Relaxed structures from a DFT study of gaseous WOCl4(OH2); name: aquatetrachlorooxotungsten

They can include metastable forms and fragments. An ion may have rearranged or come apart. Learned potentials proposed many of the starting structures.

The neutral form of WOCl4(OH2) (4 Cl, 2 H, 2 O and 1 W atoms, singlet), relaxed in ωB97X-D3(BJ):
9
pbc="F F F"
W -0.655 0.396 -0.436
O -2.026 1.092 -1.068
Cl 0.291 2.195 0.646
Cl 0.77 0.742 -2.186
Cl -0.917 -1.784 -1.13
Cl -1.522 -0.254 1.609
O 1.308 -0.627 0.518
H 1.171 -1.562 0.709
H 1.579 -0.197 1.338

The cation of WOCl4(OH2) (4 Cl, 2 H, 2 O and 1 W atoms, charge +1, doublet), relaxed in ωB97X-D3(BJ):
9
pbc="F F F"
W -0.647 0.294 -0.561
O -1.964 0.997 -1.274
Cl -0.04 2.056 0.94
Cl 0.923 0.884 -2.006
Cl -1.086 -1.848 -0.941
Cl -1.585 0.192 1.659
O 1.158 -0.695 0.591
H 1.323 -1.645 0.625
H 1.918 -0.235 0.967

The anion of WOCl4(OH2) (4 Cl, 2 H, 2 O and 1 W atoms, charge -1, doublet), relaxed in ωB97X-D3(BJ):
9
pbc="F F F"
W -0.659 0.344 -0.48
O -2.009 1.172 -1.018
Cl 0.397 2.055 0.839
Cl 0.919 0.814 -2.167
Cl -0.966 -1.79 -1.433
Cl -1.508 -0.566 1.577
O 1.306 -0.797 0.524
H 0.823 -1.229 1.242
H 1.697 -0.003 0.916

The neutral form of WOCl3(OH2) (3 Cl, 2 H, 2 O and 1 W atoms, doublet), relaxed in ωB97X-D3(BJ):
8
pbc="F F F"
W 0.578 -0.356 0.343
O 0.968 -1.83 -0.328
Cl -1.214 -0.511 1.808
Cl 2.066 -0.141 2.058
Cl 1.535 1.408 -0.821
O -1.076 0.203 -0.972
H -1.942 0.258 -0.545
H -0.914 0.968 -1.542

The cation of WOCl3(OH2) (3 Cl, 2 H, 2 O and 1 W atoms, charge +1, singlet), relaxed in ωB97X-D3(BJ):
8
pbc="F F F"
W 0.616 -0.231 0.475
O 0.815 -1.647 -0.355
Cl -1.132 -0.441 1.846
Cl 2.173 -0.357 2.012
Cl 1.536 1.427 -0.702
O -1.077 0.404 -0.831
H -1.977 0.065 -0.732
H -0.954 0.78 -1.713

The anion of WOCl3(OH2) (3 Cl, 2 H, 2 O and 1 W atoms, charge -1, singlet), relaxed in ωB97X-D3(BJ):
8
pbc="F F F"
W 0.541 -0.507 0.201
O 0.879 -1.991 -0.521
Cl -1.259 -0.473 1.804
Cl 2.115 -0.312 1.992
Cl 1.51 1.444 -0.834
O -1.131 0.283 -0.982
H -1.845 0.421 -0.337
H -0.811 1.135 -1.322
